Relaxed structures: Pnma CaH2(011) on I-42d CuGaS2(101)

2 cells of CaH2(011) on 3 of CuGaS2(101), with [1-11] along [1-3-1]; the film is strained by +4.2% and −0.3% in the plane and −0.9% along its normal. The learned potential PET-MAD placed the film on the substrate, for up to three pairs of terminations. DFT then relaxed up to 6 Å on each side of the interface, with the rest of the substrate held and the rest of the film rigid, and the same atoms of each slab alone.

The interface (48 Ca, 30 Cu, 30 Ga, 96 H and 60 S atoms), relaxed in r2SCAN+rVV10:
264
Lattice="7.9583 5.8653 0 -7.9583 5.8653 0 0 0 56" pbc="T T F"
S -6.631 5.031 7.303
S -1.326 5.031 7.303
S 3.98 5.031 7.303
S 1.266 2.735 8.291
S -1.387 8.601 8.291
S 3.919 8.601 8.291
Ga -5.686 6.636 8.429
Ga -0.381 6.636 8.429
Ga 4.925 6.636 8.429
Ga -2.661 4.394 8.983
Ga 2.645 4.394 8.983
Ga -0.008 10.259 8.983
S -3.904 6.236 9.712
S 1.401 6.236 9.712
S 6.707 6.236 9.712
Cu 0.099 2.175 10.172
Cu -2.554 8.04 10.172
Cu 2.752 8.04 10.172
S -1.339 3.873 10.813
S 3.967 3.873 10.813
S 1.314 9.738 10.813
Cu -5.339 5.646 11.394
Cu -0.033 5.646 11.394
Cu 5.272 5.646 11.394
S 1.327 1.569 12.006
S -1.326 7.435 12.006
S 3.98 7.435 12.006
Ga -2.653 3.332 12.595
Ga 2.653 3.332 12.595
Ga 0 9.197 12.595
S -3.982 5.098 13.187
S 1.324 5.098 13.187
S 6.629 5.098 13.187
Ga 0 0.999 13.778
Ga -2.653 6.865 13.778
Ga 2.653 6.865 13.778
S -1.326 2.767 14.372
S -3.979 8.632 14.372
S 1.326 8.632 14.372
Cu -5.306 4.532 14.961
Cu 0 4.532 14.961
Cu 5.306 4.532 14.961
S -6.629 6.298 15.553
S -1.324 6.298 15.553
S 3.982 6.298 15.553
Cu -2.653 2.199 16.144
Cu 2.653 2.199 16.144
Cu 0 8.065 16.144
S -3.979 3.964 16.733
S 1.326 3.964 16.733
S -1.326 9.83 16.733
Ga -2.653 5.732 17.327
Ga 2.653 5.732 17.327
Ga 0 11.597 17.327
S -1.329 1.633 17.919
S -3.982 7.498 17.919
S 1.324 7.498 17.919
Ga 0 3.399 18.51
Ga -2.653 9.264 18.51
Ga 2.653 9.264 18.51
S -6.632 5.166 19.104
S -1.326 5.166 19.104
S 3.979 5.166 19.104
Cu -5.306 6.931 19.693
Cu 0 6.932 19.693
Cu 5.306 6.931 19.693
S 1.329 2.832 20.285
S -1.324 8.698 20.285
S 3.982 8.698 20.285
Cu -2.653 4.599 20.876
Cu 2.653 4.599 20.876
Cu 0 10.464 20.876
S -3.979 6.364 21.465
S 1.326 6.364 21.465
S 6.632 6.364 21.465
Ga 0 2.266 22.059
Ga -2.653 8.131 22.059
Ga 2.653 8.131 22.059
S -1.329 4.032 22.65
S 3.977 4.032 22.65
S 1.324 9.898 22.65
Ga -5.306 5.798 23.242
Ga 0 5.798 23.242
Ga 5.306 5.799 23.242
S 1.326 1.701 23.836
S -1.326 7.566 23.836
S 3.979 7.566 23.836
Cu -2.653 3.466 24.425
Cu 2.653 3.466 24.425
Cu 0 9.331 24.425
S -3.984 5.217 25.01
S 1.36 5.243 24.995
S 6.652 5.246 25
Cu 0.021 1.148 25.643
Cu -2.686 7.005 25.58
Cu 2.689 6.994 25.66
S -1.34 2.894 26.216
S 1.302 8.733 26.165
S -3.997 8.76 26.209
Ga 0.037 4.628 26.746
Ga 5.308 4.647 26.746
Ga -5.33 4.631 26.762
S -1.348 6.369 27.308
S -6.574 6.448 27.395
S 4.096 6.471 27.392
Ga -0.059 8.17 27.919
Ga -2.514 2.327 28.122
Ga 2.784 2.29 28.099
S -1.302 10.002 28.488
S -4.118 3.966 28.575
S 1.353 4.118 28.554
Cu 2.313 6.139 28.611
Cu -2.57 5.6 29.055
Cu -7.761 5.789 29.23
S -1.067 1.867 29.832
S -3.819 7.411 29.787
S 1.041 7.59 29.803
Cu -0.466 4.136 30.048
Cu 2.123 9.603 30.081
Cu -2.612 9.329 30.187
H -1.979 4.775 30.338
H 0.887 10.779 30.421
H 4.259 4.577 30.688
H 0.249 4.843 31.333
H 4.166 7.25 31.38
H -1.652 9.063 31.49
H 2.13 2.62 31.646
Ca -1.44 6.523 31.626
H 2.599 9.713 31.603
Ca 5.999 5.934 31.689
Ca 2.388 5.976 31.74
Ca -5.602 6.228 31.681
Ca -3.302 3.37 32.182
H -3.508 5.673 32.444
H 0.277 0.705 32.545
Ca 0.489 9.162 32.502
Ca 0.242 2.992 32.601
Ca 4.05 3.146 32.636
H 0.44 6.93 32.668
H 4.221 5.331 32.853
H -1.943 1.913 33.335
H 1.818 4.468 33.545
H -6.169 4.667 33.649
H -1.262 4.687 33.643
H -2.272 7.673 33.552
H -1.202 10.595 33.775
H -5.22 7.393 33.883
H 2.641 7.378 33.868
H -3.588 3.763 34.47
H 0.373 8.467 34.627
H 0.355 2.516 34.715
H 4.315 3.773 34.735
Ca -3.418 6.036 34.75
Ca -7.404 6.141 34.818
Ca 0.627 6.2 34.793
Ca 4.507 6.045 34.857
Ca 2.373 9.126 35.548
Ca -1.645 3.122 35.572
Ca 2.317 3.213 35.631
Ca -1.641 8.956 35.557
H -1.409 6.667 35.714
H 6.5 6.72 35.731
H -5.381 5.507 35.767
H 2.542 5.478 35.779
H 0.088 4.483 36.513
H -3.889 7.719 36.51
H 4.069 7.719 36.51
H 0.088 10.348 36.513
H 1.066 1.553 36.958
H -2.918 4.787 36.958
H 5.04 4.787 36.958
H 1.066 7.418 36.958
H -1.393 2.555 37.734
H 2.586 3.79 37.734
H -1.393 8.42 37.734
H 2.586 9.655 37.734
Ca -5.129 6.053 37.894
Ca 2.829 6.053 37.894
Ca -1.155 6.154 37.896
Ca 6.804 6.154 37.896
Ca -3.389 3.121 38.685
Ca 0.589 3.221 38.685
Ca -3.389 8.986 38.685
Ca 0.589 9.087 38.685
H -7.127 5.483 38.846
H 0.831 5.483 38.846
H -3.148 6.716 38.848
H 4.81 6.716 38.848
H 2.355 1.854 39.622
H -1.625 4.483 39.625
H 2.355 7.719 39.622
H -1.625 10.348 39.625
H -0.648 1.553 40.07
H -4.632 4.787 40.07
H 3.326 4.787 40.07
H -0.648 7.418 40.07
H -3.107 2.555 40.846
H 0.872 3.79 40.846
H -3.107 8.42 40.846
H 0.872 9.655 40.846
Ca -6.843 6.053 41.005
Ca 1.116 6.053 41.005
Ca -2.868 6.154 41.008
Ca 5.09 6.154 41.008
Ca 2.856 3.121 41.797
Ca -1.125 3.221 41.796
Ca 2.856 8.986 41.797
Ca -1.125 9.087 41.796
H -0.882 5.483 41.958
H 7.076 5.483 41.958
H -4.862 6.716 41.959
H 3.097 6.716 41.959
H 0.642 1.854 42.733
H -3.339 4.483 42.736
H 4.619 4.483 42.736
H 0.642 7.719 42.733
H -6.346 4.787 43.182
H 1.613 4.787 43.182
H -2.361 7.418 43.181
H 5.597 7.418 43.181
H 3.115 2.561 43.921
H -0.864 3.777 43.921
H 3.115 8.427 43.921
H -0.864 9.642 43.921
Ca -0.651 6.035 44.129
Ca 7.307 6.035 44.129
Ca -4.633 6.17 44.131
Ca 3.326 6.17 44.131
Ca 1.119 3.061 44.901
Ca -2.86 3.278 44.901
Ca 1.119 8.927 44.901
Ca -2.86 9.144 44.901
H -2.659 5.543 45.069
H 5.299 5.543 45.069
H -6.638 6.663 45.069
H 1.32 6.663 45.069
H -1.136 1.895 45.839
H -5.115 4.441 45.841
H 2.843 4.442 45.841
H -1.136 7.761 45.839
H -0.099 4.606 46.178
H -4.079 7.593 46.177
H 3.879 7.593 46.177
H -0.099 10.471 46.178
H 1.392 2.333 47.093
H -2.586 4.001 47.094
H 5.373 4.001 47.094
H 1.392 8.199 47.093
Ca -6.544 5.966 47.256
Ca 1.414 5.966 47.256
Ca -2.565 6.237 47.257
Ca 5.394 6.237 47.257
Ca -0.646 3.033 47.946
Ca 3.333 3.307 47.945
Ca -0.646 8.898 47.946
Ca 3.333 9.172 47.945
H -0.525 0.751 48.224
H -4.507 5.587 48.222
H 3.451 5.587 48.222
H -0.525 6.617 48.224
H -2.774 2.198 48.705
H 1.21 4.138 48.707
H -2.774 8.064 48.705
H 1.21 10.003 48.707

The strained slab of Pnma CaH2(011) alone (48 Ca and 96 H atoms), relaxed in r2SCAN+rVV10:
144
Lattice="7.9583 5.8653 0 -7.9583 5.8653 0 0 0 30.72" pbc="T T F"
H 0.455 5.113 6.535
H -3.523 7.077 6.534
H 4.435 7.077 6.534
H 0.455 10.979 6.535
H 2.197 2.646 6.984
H -1.782 3.678 6.983
H 2.197 8.511 6.984
H -1.782 9.544 6.983
Ca -1.662 5.956 7.272
Ca 6.296 5.956 7.272
Ca -5.641 6.233 7.271
Ca 2.317 6.233 7.271
Ca -3.721 3.026 7.961
Ca 0.258 3.298 7.961
Ca -3.721 8.891 7.961
Ca 0.258 9.163 7.961
H 0.266 1.069 8.097
H -3.714 5.254 8.096
H 4.244 5.254 8.096
H 0.266 6.934 8.097
H -2.206 1.675 9.022
H -6.185 4.648 9.022
H 1.773 4.648 9.022
H -2.206 7.541 9.022
H -1.181 4.815 9.348
H -5.16 7.374 9.347
H 2.799 7.374 9.347
H -1.181 10.681 9.348
H 0.359 2.603 10.131
H -3.62 3.72 10.131
H 4.338 3.72 10.131
H 0.359 8.469 10.131
Ca -3.433 5.985 10.31
Ca 4.525 5.985 10.31
Ca -7.412 6.204 10.311
Ca 0.546 6.204 10.311
Ca -1.651 3.089 11.088
Ca 2.328 3.235 11.089
Ca -1.651 8.954 11.088
Ca 2.328 9.1 11.089
H -5.427 5.489 11.271
H 2.532 5.489 11.271
H -1.448 6.699 11.272
H 6.511 6.699 11.272
H 0.061 4.474 12.025
H -3.917 7.711 12.023
H 4.042 7.711 12.023
H 0.061 10.339 12.025
H 1.039 1.544 12.47
H -2.946 4.778 12.471
H 5.013 4.778 12.471
H 1.039 7.41 12.47
H -1.42 2.547 13.246
H 2.558 3.781 13.246
H -1.42 8.412 13.246
H 2.558 9.647 13.246
Ca -5.156 6.044 13.406
Ca 2.802 6.044 13.406
Ca -1.182 6.145 13.409
Ca 6.777 6.145 13.409
Ca -3.416 3.113 14.198
Ca 0.561 3.213 14.197
Ca -3.416 8.978 14.198
Ca 0.561 9.078 14.197
H -7.154 5.474 14.358
H 0.804 5.474 14.358
H -3.175 6.707 14.36
H 4.783 6.707 14.36
H 2.328 1.846 15.134
H -1.652 4.474 15.137
H 2.328 7.711 15.134
H -1.653 10.339 15.137
H -0.675 1.544 15.582
H -4.659 4.778 15.583
H 3.299 4.778 15.583
H -0.675 7.41 15.582
H -3.134 2.547 16.358
H 0.845 3.781 16.358
H -3.134 8.412 16.358
H 0.845 9.647 16.358
Ca -6.87 6.044 16.518
Ca 1.089 6.044 16.518
Ca -2.895 6.145 16.52
Ca 5.063 6.145 16.52
Ca 2.829 3.113 17.309
Ca -1.152 3.213 17.309
Ca 2.829 8.978 17.309
Ca -1.152 9.078 17.309
H -0.909 5.474 17.47
H 7.049 5.474 17.47
H -4.889 6.707 17.472
H 3.069 6.707 17.472
H 0.615 1.846 18.246
H -3.366 4.474 18.249
H 4.592 4.474 18.249
H 0.615 7.711 18.246
H -6.373 4.778 18.694
H 1.585 4.778 18.694
H -2.389 7.41 18.694
H 5.57 7.41 18.694
H 3.087 2.553 19.434
H -0.891 3.768 19.434
H 3.087 8.418 19.434
H -0.891 9.634 19.434
Ca -0.678 6.026 19.642
Ca 7.28 6.026 19.642
Ca -4.66 6.161 19.644
Ca 3.298 6.161 19.644
Ca 1.091 3.053 20.413
Ca -2.888 3.27 20.414
Ca 1.091 8.918 20.413
Ca -2.888 9.135 20.414
H -2.687 5.534 20.581
H 5.272 5.534 20.581
H -6.665 6.655 20.581
H 1.293 6.655 20.581
H -1.163 1.887 21.352
H -5.142 4.433 21.353
H 2.816 4.433 21.353
H -1.163 7.752 21.352
H -0.126 4.597 21.691
H -4.106 7.585 21.689
H 3.852 7.585 21.689
H -0.126 10.463 21.691
H 1.365 2.325 22.606
H -2.613 3.993 22.606
H 5.346 3.993 22.606
H 1.365 8.19 22.606
Ca -6.571 5.958 22.768
Ca 1.387 5.958 22.768
Ca -2.592 6.228 22.769
Ca 5.366 6.228 22.769
Ca -0.673 3.024 23.458
Ca 3.305 3.298 23.458
Ca -0.673 8.889 23.458
Ca 3.305 9.163 23.458
H -0.552 0.743 23.736
H -4.534 5.579 23.735
H 3.424 5.579 23.735
H -0.552 6.608 23.736
H -2.801 2.19 24.217
H 1.183 4.129 24.22
H -2.801 8.055 24.217
H 1.183 9.994 24.22

The interface (48 Ca, 30 Cu, 30 Ga, 96 H and 60 S atoms), relaxed in r2SCAN+rVV10:
264
Lattice="7.9583 5.8653 0 -7.9583 5.8653 0 0 0 56" pbc="T T F"
S -1.647 1.563 7.128
S -4.299 7.428 7.128
S 1.006 7.428 7.128
Cu -0.073 0.267 7.682
Cu -2.726 6.132 7.682
Cu 2.58 6.132 7.682
Cu -0.305 2.854 8.334
Cu -2.958 8.719 8.334
Cu 2.348 8.719 8.334
S -6.537 4.95 8.634
S -1.231 4.95 8.634
S 4.074 4.95 8.634
Ga -5.22 6.821 9.085
Ga 0.085 6.821 9.085
Ga 5.391 6.821 9.085
S 1.361 2.685 9.79
S -1.292 8.55 9.79
S 4.013 8.55 9.79
Ga -2.66 4.486 10.38
Ga 2.645 4.486 10.38
Ga -0.008 10.351 10.38
S -3.987 6.245 10.964
S 1.318 6.245 10.964
S 6.624 6.245 10.964
Cu 0.001 2.138 11.541
Cu -2.652 8.004 11.541
Cu 2.654 8.004 11.541
S -1.324 3.899 12.141
S 3.982 3.899 12.141
S 1.329 9.764 12.141
Cu -5.306 5.665 12.732
Cu 0 5.665 12.732
Cu 5.306 5.665 12.732
S 1.326 1.565 13.322
S -1.326 7.43 13.322
S 3.979 7.43 13.322
Ga -2.653 3.332 13.915
Ga 2.653 3.332 13.915
Ga 0 9.197 13.915
S -3.982 5.098 14.507
S 1.324 5.098 14.507
S 6.629 5.098 14.507
Ga 0 0.999 15.098
Ga -2.653 6.865 15.098
Ga 2.653 6.865 15.098
S -1.326 2.767 15.692
S -3.979 8.632 15.692
S 1.326 8.632 15.692
Cu -5.306 4.532 16.281
Cu 0 4.532 16.281
Cu 5.306 4.532 16.281
S -6.629 6.298 16.873
S -1.324 6.298 16.873
S 3.982 6.298 16.873
Cu -2.653 2.199 17.464
Cu 2.653 2.199 17.464
Cu 0 8.065 17.464
S -3.979 3.964 18.053
S 1.326 3.964 18.053
S -1.326 9.83 18.053
Ga -2.653 5.732 18.647
Ga 2.653 5.732 18.647
Ga 0 11.597 18.647
S -1.329 1.633 19.239
S -3.982 7.498 19.239
S 1.324 7.498 19.239
Ga 0 3.399 19.83
Ga -2.653 9.264 19.83
Ga 2.653 9.264 19.83
S -6.632 5.166 20.424
S -1.326 5.166 20.424
S 3.979 5.166 20.424
Cu -5.306 6.931 21.013
Cu 0 6.932 21.013
Cu 5.306 6.931 21.013
S 1.329 2.832 21.605
S -1.324 8.698 21.605
S 3.982 8.698 21.605
Cu -2.653 4.599 22.196
Cu 2.653 4.599 22.196
Cu 0 10.464 22.196
S -3.979 6.364 22.785
S 1.326 6.364 22.785
S 6.632 6.364 22.785
Ga 0 2.266 23.379
Ga -2.653 8.131 23.379
Ga 2.653 8.131 23.379
S -1.329 4.032 23.97
S 3.977 4.032 23.97
S 1.324 9.898 23.97
Ga 0.004 5.795 24.538
Ga -5.286 5.775 24.555
Ga 5.32 5.798 24.586
S -1.294 7.566 25.146
S 1.332 1.668 25.155
S 3.959 7.546 25.164
Cu -2.677 3.446 25.717
Cu 2.661 3.432 25.792
Cu -0.003 9.358 25.765
S -3.971 5.223 26.326
S 1.309 5.217 26.304
S 6.647 5.263 26.391
Cu -2.504 6.85 26.947
Cu 2.629 6.969 26.936
Cu 0.097 1.152 27.039
S -3.765 8.702 27.384
S -1.339 2.877 27.458
S 1.34 8.766 27.523
Ga -5.241 4.619 28.136
Ga -0.072 4.7 28.076
Ga 5.282 4.715 28.169
Ga 2.227 2.477 28.331
S -1.292 6.433 28.836
S 3.886 6.403 28.759
S -6.582 6.347 28.868
Ga -2.682 2.3 29.236
Ga 0.036 8.241 29.313
S 1.368 3.981 29.651
S -3.773 4.217 29.773
S -1.4 9.924 29.936
H -1.842 1.823 30.479
H 0.819 7.831 30.65
H -6.434 4.838 31.401
H -2.62 7.264 31.48
Ca 2.992 5.863 31.598
Ca 7.61 6.097 31.613
H 3.358 3.541 31.677
H 3.473 7.992 31.663
H 1.036 5.034 31.78
Ca -4.56 6.118 31.821
H -0.557 2.466 31.937
Ca -0.805 6.025 31.965
H 5.257 5.747 32.495
Ca -2.633 9.119 32.62
Ca -2.609 2.768 32.738
Ca 1.362 3.182 32.748
H -2.722 5.06 32.69
H -6.517 6.823 32.707
Ca 1.712 8.957 32.696
H 1.165 6.883 32.809
H -0.299 10.236 33.373
H -4.124 7.595 33.688
H -0.229 4.522 33.812
H -5.059 4.721 33.931
H -1.243 7.392 33.914
H 2.834 4.754 34.027
H 3.73 7.671 33.975
H -1.151 1.439 34.177
H -2.706 3.688 34.826
H 1.254 8.441 34.831
H -2.73 9.633 34.772
H 1.268 2.476 34.853
Ca -2.931 5.923 34.925
Ca -6.933 6.106 34.944
Ca 4.99 5.996 34.979
Ca 1.073 6.139 34.968
Ca -0.754 9.007 35.743
Ca 3.272 3.026 35.76
Ca -0.714 3.185 35.771
Ca 3.28 8.911 35.818
H 7.024 5.377 35.9
H -0.951 5.484 35.937
H -4.928 6.606 35.91
H 3.025 6.633 35.985
H 1.514 4.41 36.698
H -2.467 7.647 36.695
H 5.491 7.647 36.695
H 1.514 10.276 36.698
H 0.536 1.481 37.143
H -3.438 4.715 37.143
H 4.52 4.715 37.143
H 0.536 7.346 37.143
H 2.995 2.483 37.919
H -0.984 3.718 37.919
H 2.995 8.348 37.919
H -0.984 9.583 37.919
Ca -1.228 5.981 38.078
Ca 6.731 5.981 38.078
Ca -5.202 6.082 38.081
Ca 2.756 6.082 38.081
Ca -2.968 3.049 38.87
Ca 1.013 3.149 38.87
Ca -2.968 8.914 38.87
Ca 1.013 9.014 38.87
H -7.188 5.411 39.031
H 0.771 5.411 39.031
H -3.208 6.644 39.033
H 4.75 6.644 39.033
H -0.753 1.782 39.807
H -4.731 4.41 39.81
H 3.227 4.41 39.81
H -0.753 7.647 39.807
H -1.724 4.715 40.255
H 6.234 4.715 40.255
H -5.709 7.346 40.255
H 2.25 7.346 40.255
H -3.25 2.483 41.031
H 0.73 3.718 41.031
H -3.25 8.348 41.031
H 0.73 9.583 41.031
Ca -7.472 5.981 41.19
Ca 0.486 5.981 41.19
Ca -3.488 6.082 41.193
Ca 4.47 6.082 41.193
Ca -1.254 3.049 41.982
Ca 2.727 3.149 41.981
Ca -1.254 8.914 41.982
Ca 2.727 9.014 41.981
H -5.474 5.411 42.143
H 2.484 5.411 42.143
H -1.495 6.644 42.144
H 6.463 6.644 42.144
H 0.96 1.782 42.918
H -3.018 4.41 42.921
H 4.941 4.41 42.921
H 0.96 7.647 42.918
H -0.011 4.715 43.367
H -3.995 7.346 43.366
H 3.963 7.346 43.366
H -0.011 10.58 43.367
H -1.513 2.489 44.106
H 2.466 3.705 44.106
H -1.513 8.354 44.106
H 2.466 9.57 44.106
Ca -5.705 5.963 44.314
Ca 2.253 5.963 44.314
Ca -1.724 6.098 44.316
Ca 6.235 6.098 44.316
Ca 0.483 2.989 45.086
Ca -3.496 3.206 45.086
Ca 0.483 8.855 45.086
Ca -3.496 9.072 45.086
H 0.282 0.726 45.254
H -3.697 5.471 45.254
H 4.261 5.471 45.254
H 0.282 6.591 45.254
H -1.242 4.369 46.026
H -5.221 7.688 46.024
H 2.738 7.688 46.024
H -1.242 10.235 46.026
H 1.701 4.534 46.363
H -2.277 7.521 46.362
H 5.681 7.521 46.362
H 1.701 10.399 46.363
H 0.21 2.261 47.278
H -3.771 3.929 47.279
H 4.187 3.929 47.279
H 0.21 8.127 47.278
Ca -7.771 5.894 47.441
Ca 0.188 5.894 47.441
Ca -3.792 6.165 47.442
Ca 4.167 6.165 47.442
Ca 2.248 2.96 48.131
Ca -1.731 3.234 48.13
Ca 2.248 8.826 48.131
Ca -1.731 9.1 48.13
H -1.849 5.515 48.407
H 6.109 5.515 48.407
H -5.832 6.545 48.409
H 2.127 6.545 48.409
H 0.392 4.066 48.892
H -3.583 7.992 48.89
H 4.375 7.992 48.89
H 0.392 9.931 48.892
